Relaxed structures: P63/mmc Hf(0001) on C2/m BaBiO3(20-1)

8 cells of Hf(0001) on 2 of BaBiO3(20-1), with [11-20] along [1-12]; the film is strained by −3.2% and −3.6% in the plane and +1.3% along its normal. The learned potential PET-MAD placed the film on the substrate, for up to three pairs of terminations. DFT then relaxed up to 6 Å on each side of the interface, with the rest of the substrate held and the rest of the film rigid, and the same atoms of each slab alone.

The interface (20 Ba, 20 Bi, 40 Hf and 60 O atoms), relaxed in r2SCAN+rVV10:
140
Lattice="-3.0665 5.3369 0 -9.1996 -5.3369 0 0 0 50.4" pbc="T T F"
Bi -6.097 -3.354 6.639
O -7.879 -4.111 7.301
O -4.816 0.879 7.525
Ba -9.761 -1.728 7.689
O -8.077 0.564 7.715
Ba -2.958 -1.122 7.772
O -5.896 -1.839 8.029
O -1.646 1.185 7.957
O -3.185 3.899 7.952
Bi -9.231 -4.975 8.91
Bi -6.179 0.285 8.856
O -6.241 2.253 9.693
O -8.963 -3.114 9.857
O -10.652 -0.358 10.041
Ba -3.22 2.105 9.993
O -4.577 -0.279 10.207
Ba -6.101 -3.314 10.256
O -7.437 -0.434 10.338
O -1.374 -0.366 10.406
Bi -9.197 -1.545 11.435
Bi -3.065 -1.482 11.421
O -7.62 -2.737 12.536
O -7.713 2.6 12.536
O -4.554 2.6 12.536
O -1.579 2.6 12.536
Ba -9.2 -5.053 12.655
Ba -6.133 0.284 12.655
O -9.2 0.06 13.1
O -3.067 0.06 13.1
Bi -6.133 -3.321 13.939
Bi -3.067 2.016 13.939
O -6.133 -1.366 14.778
O -3.067 3.971 14.778
Ba -9.2 -1.59 15.223
Ba -3.066 -1.59 15.223
O -7.62 -3.905 15.342
O -7.713 1.432 15.342
O -4.554 1.432 15.342
O -1.58 1.432 15.342
Bi -9.2 -5.134 16.451
Bi -6.133 0.203 16.451
O -10.687 -1.026 17.561
O -7.713 -1.026 17.561
O -4.554 -1.026 17.561
O -4.646 4.311 17.561
Ba -6.133 -3.341 17.679
Ba -3.067 1.995 17.679
O -9.2 -3.566 18.124
O -6.133 1.771 18.124
Bi -9.2 -1.61 18.963
Bi -3.067 -1.61 18.963
O -9.2 0.346 19.802
O -3.067 0.346 19.802
Ba -9.2 -5.215 20.247
Ba -6.133 0.121 20.247
O -10.687 -2.194 20.366
O -7.713 -2.194 20.366
O -4.554 -2.194 20.366
O -4.646 3.143 20.366
Bi -6.133 -3.423 21.475
Bi -3.067 1.914 21.475
O -10.779 0.685 22.584
O -7.62 0.685 22.584
O -4.646 0.685 22.584
O -1.487 0.685 22.584
Ba -9.2 -1.63 22.703
Ba -3.067 -1.63 22.703
O -6.133 -1.854 23.148
O -3.067 3.483 23.148
Bi -9.2 -5.235 23.987
Bi -6.133 0.101 23.987
O -9.2 -3.28 24.826
O -6.133 2.057 24.826
Ba -6.133 -3.504 25.271
Ba -3.067 1.833 25.271
O -10.779 -0.483 25.39
O -7.62 -0.483 25.39
O -4.646 -0.482 25.39
O -1.487 -0.482 25.39
Bi -3.096 -1.645 26.348
Bi -9.246 -1.667 26.431
Ba -9.134 -5.114 27.514
O -1.651 2.51 27.598
Ba -6.314 -0.069 27.732
O -7.819 2.568 27.928
O -3.729 0.461 27.961
O -7.768 -2.844 28.176
O -9.411 -0.11 28.191
O -4.376 3.542 28.422
Bi -3.098 2.078 29.114
Bi -9.219 1.763 29.272
Ba -3.359 -1.306 29.92
Ba -9.286 -1.774 30.211
O -6.404 -1.372 30.288
Bi -5.308 1.247 31.296
O -11.404 -0.495 31.867
Hf -6.317 -1.515 32.245
O -7.835 -2.881 32.336
O -1.889 -0.948 32.376
O -1.409 2.435 32.532
O -7.936 2.503 32.612
Hf -3.206 3.436 32.997
Hf -10.774 0.689 33.312
Hf -3.302 -1.851 33.615
Hf -1.74 0.721 33.559
Hf -7.747 0.751 33.72
Hf -9.138 -1.893 33.76
Hf -4.707 0.703 33.939
Hf -3.137 5.124 35.88
Hf -4.718 2.587 36.089
Hf -7.807 -2.893 36.238
Hf -6.327 -0.281 36.159
Hf -9.332 -0.143 36.196
Hf -1.694 2.483 36.213
Hf -3.139 -0.216 36.267
Hf -7.741 2.479 36.294
Hf -9.307 -1.968 38.748
Hf -6.24 -1.968 38.748
Hf -10.84 0.7 38.748
Hf -7.773 0.7 38.748
Hf -4.707 0.7 38.748
Hf -1.64 0.7 38.748
Hf -6.24 3.369 38.748
Hf -3.174 3.369 38.748
Hf -7.778 -2.867 41.335
Hf -9.312 -0.198 41.335
Hf -6.245 -0.198 41.335
Hf -3.178 -0.198 41.335
Hf -7.778 2.47 41.335
Hf -4.712 2.47 41.335
Hf -1.645 2.47 41.335
Hf -3.178 5.138 41.335
Hf -9.32 -1.975 43.804
Hf -6.253 -1.975 43.804
Hf -10.853 0.694 43.804
Hf -7.786 0.694 43.804
Hf -4.72 0.694 43.804
Hf -1.653 0.694 43.804
Hf -6.253 3.362 43.804
Hf -3.187 3.362 43.804

The slab of C2/m BaBiO3(20-1) alone (20 Ba, 20 Bi and 60 O atoms), relaxed in r2SCAN+rVV10:
100
Lattice="-3.0665 5.3369 0 -9.1996 -5.3369 0 0 0 38.4" pbc="T T F"
Bi -6.097 -3.354 6.875
O -7.879 -4.111 7.537
O -4.816 0.879 7.761
Ba -9.761 -1.728 7.925
Ba -2.958 -1.122 8.008
O -8.077 0.564 7.951
O -1.646 1.185 8.193
O -3.185 3.899 8.188
O -5.896 -1.839 8.265
Bi -9.231 -4.975 9.146
Bi -6.179 0.285 9.092
O -6.241 2.253 9.929
O -8.963 -3.114 10.094
Ba -3.22 2.105 10.229
O -10.652 -0.358 10.277
O -4.577 -0.279 10.443
Ba -6.101 -3.314 10.492
O -7.437 -0.434 10.575
O -1.374 -0.366 10.642
Bi -9.197 -1.545 11.671
Bi -3.065 -1.482 11.657
O -7.62 -2.737 12.773
O -7.713 2.6 12.773
O -4.554 2.6 12.773
O -1.579 2.6 12.773
Ba -9.2 -5.053 12.891
Ba -6.133 0.284 12.891
O -9.2 0.06 13.336
O -3.067 0.06 13.336
Bi -6.133 -3.321 14.175
Bi -3.067 2.016 14.175
O -6.133 -1.366 15.014
O -3.067 3.971 15.014
Ba -9.2 -1.59 15.459
Ba -3.066 -1.59 15.459
O -7.62 -3.905 15.578
O -7.713 1.432 15.578
O -4.554 1.432 15.578
O -1.58 1.432 15.578
Bi -9.2 -5.134 16.687
Bi -6.133 0.203 16.687
O -10.687 -1.026 17.797
O -7.713 -1.026 17.797
O -4.554 -1.026 17.797
O -4.646 4.311 17.797
Ba -6.133 -3.341 17.915
Ba -3.067 1.995 17.915
O -9.2 -3.566 18.36
O -6.133 1.771 18.36
Bi -9.2 -1.61 19.199
Bi -3.067 -1.61 19.199
O -9.2 0.346 20.038
O -3.067 0.346 20.038
Ba -9.2 -5.215 20.483
Ba -6.133 0.121 20.483
O -10.687 -2.194 20.602
O -7.713 -2.194 20.602
O -4.554 -2.194 20.602
O -4.646 3.143 20.602
Bi -6.133 -3.423 21.711
Bi -3.067 1.914 21.711
O -10.779 0.685 22.821
O -7.62 0.685 22.821
O -4.646 0.685 22.821
O -1.487 0.685 22.821
Ba -9.2 -1.63 22.939
Ba -3.067 -1.63 22.939
O -6.133 -1.854 23.385
O -3.067 3.483 23.385
Bi -9.2 -5.235 24.223
Bi -6.133 0.101 24.223
O -9.2 -3.28 25.062
O -6.133 2.057 25.062
Ba -6.133 -3.504 25.508
Ba -3.067 1.833 25.508
O -10.779 -0.483 25.626
O -7.62 -0.483 25.626
O -4.646 -0.482 25.626
O -1.487 -0.482 25.626
Bi -9.198 -1.735 26.729
Bi -3.076 -1.674 26.718
O -4.812 -2.769 27.84
O -1.683 2.529 27.774
O -7.683 -2.947 27.931
Ba -6.166 0.11 27.909
Ba -12.127 0.013 28.149
O -4.679 2.482 28.097
O -3.252 -0.083 28.257
O -9.072 -0.126 28.44
Bi -6.101 -3.507 29.3
Bi -3.035 1.771 29.253
O -6.4 -1.377 30.129
O -1.425 0.949 30.207
O -2.991 3.568 30.216
Ba -9.304 -2.084 30.348
Ba -5.606 3.852 30.439
O -7.263 1.548 30.46
O -7.479 -4.114 30.611
O -4.405 0.841 30.814
Bi -6.184 0.126 31.522

The strained slab of P63/mmc Hf(0001) alone (40 Hf atoms), relaxed in r2SCAN+rVV10:
40
Lattice="-3.0665 5.3369 0 -9.1996 -5.3369 0 0 0 24" pbc="T T F"
Hf -9.254 -2.001 6.958
Hf -6.188 -2.002 6.957
Hf -10.787 0.667 6.958
Hf -7.721 0.666 6.957
Hf -4.654 0.667 6.958
Hf -1.588 0.666 6.958
Hf -6.187 3.336 6.957
Hf -3.121 3.335 6.956
Hf -7.713 -2.893 9.368
Hf -9.246 -0.224 9.368
Hf -6.18 -0.224 9.368
Hf -3.113 -0.224 9.369
Hf -7.713 2.444 9.367
Hf -4.646 2.444 9.367
Hf -1.58 2.444 9.367
Hf -3.113 5.112 9.367
Hf -9.255 -1.998 12.002
Hf -6.189 -1.998 12.002
Hf -10.789 0.67 12.002
Hf -7.722 0.67 12.002
Hf -4.655 0.67 12.002
Hf -1.589 0.67 12.002
Hf -6.189 3.339 12.002
Hf -3.122 3.339 12.002
Hf -7.727 -2.897 14.589
Hf -9.26 -0.228 14.589
Hf -6.193 -0.228 14.589
Hf -3.127 -0.229 14.589
Hf -7.727 2.44 14.589
Hf -4.66 2.44 14.589
Hf -1.594 2.44 14.589
Hf -3.127 5.108 14.589
Hf -9.268 -2.005 17.058
Hf -6.202 -2.005 17.058
Hf -10.802 0.664 17.058
Hf -7.735 0.664 17.058
Hf -4.668 0.664 17.058
Hf -1.602 0.664 17.058
Hf -6.202 3.332 17.058
Hf -3.135 3.332 17.058
